Relaxed structures: I4/mmm SrGa4(112) on Im-3m W(100)

1 cell of SrGa4(112) on 4 of W(100), with [1-10] along [001]; the film is strained by +2.5% and +1.4% in the plane and −1.1% along its normal. The learned potential PET-MAD placed the film on the substrate, for up to three pairs of terminations. DFT then relaxed up to 6 Å on each side of the interface, with the rest of the substrate held and the rest of the film rigid, and the same atoms of each slab alone.

The interface (20 Ga, 5 Sr and 32 W atoms), relaxed in r2SCAN+rVV10:
57
Lattice="6.3177 0 0 0 6.3177 0 0 0 38.4" pbc="T T F"
W 1.586 1.579 7.052
W 4.745 1.579 7.052
W 1.586 4.738 7.052
W 4.745 4.738 7.052
W 0.002 0.001 8.447
W 3.161 0.001 8.447
W 0.002 3.159 8.447
W 3.161 3.159 8.447
W 1.58 1.579 10.098
W 4.739 1.579 10.098
W 1.58 4.738 10.098
W 4.739 4.738 10.098
W 0 0 11.641
W 3.159 0 11.641
W 0 3.159 11.641
W 3.159 3.159 11.641
W 1.58 1.578 13.241
W 4.739 1.578 13.244
W 1.58 4.738 13.245
W 4.739 4.737 13.241
W 0.004 0.001 14.794
W 3.156 0.001 14.794
W 0.002 3.152 14.787
W 3.158 3.152 14.787
W 1.581 1.574 16.392
W 4.739 1.558 16.406
W 1.58 4.739 16.408
W 4.739 4.751 16.375
W 6.265 3.158 17.85
W 3.214 3.16 17.851
W 0.016 6.303 17.915
W 3.146 6.302 17.915
Ga 1.581 1.742 19.311
Ga 1.579 4.568 19.401
Ga 4.742 4.719 19.451
Sr 4.74 1.556 20.469
Ga 1.579 0.034 21.088
Ga 4.747 4.463 22.117
Sr 1.583 3.243 22.776
Ga 3.278 0.078 23.01
Ga 6.211 0.083 23.023
Ga 4.732 2.26 23.56
Ga 1.602 5.947 24.942
Ga 0.039 1.687 25.578
Ga 3.128 1.703 25.604
Sr 4.742 4.859 25.59
Ga 1.561 3.761 26.239
Ga 4.754 1.337 27.653
Sr 1.583 0.172 28.179
Ga 3.111 3.345 28.332
Ga 0.05 3.353 28.348
Ga 4.731 5.364 28.783
Ga 1.597 2.822 30.59
Sr 4.75 1.61 30.992
Ga 3.372 4.775 30.985
Ga 6.133 4.777 30.964
Ga 1.596 0.259 31.394

The strained slab of I4/mmm SrGa4(112) alone (20 Ga and 5 Sr atoms), relaxed in r2SCAN+rVV10:
25
Lattice="6.3177 0 0 0 6.3177 0 0 0 25.6" pbc="T T F"
Ga 1.587 3.062 6.984
Sr 4.748 1.751 7.401
Ga 3.337 4.9 7.416
Ga 6.157 4.9 7.408
Ga 1.584 0.555 7.749
Ga 4.757 4.305 9.585
Ga 0.053 0.027 10.032
Ga 3.134 0.022 10.019
Sr 1.593 3.166 10.223
Ga 4.741 2.029 10.719
Ga 1.611 5.891 12.154
Ga 0.049 1.63 12.79
Ga 3.137 1.647 12.815
Sr 4.751 4.802 12.802
Ga 1.57 3.705 13.45
Ga 4.764 1.28 14.864
Sr 1.592 0.116 15.39
Ga 3.121 3.288 15.544
Ga 0.06 3.297 15.559
Ga 4.741 5.308 15.995
Ga 1.606 2.766 17.801
Sr 4.759 1.554 18.204
Ga 3.381 4.718 18.197
Ga 6.142 4.72 18.175
Ga 1.605 0.202 18.605
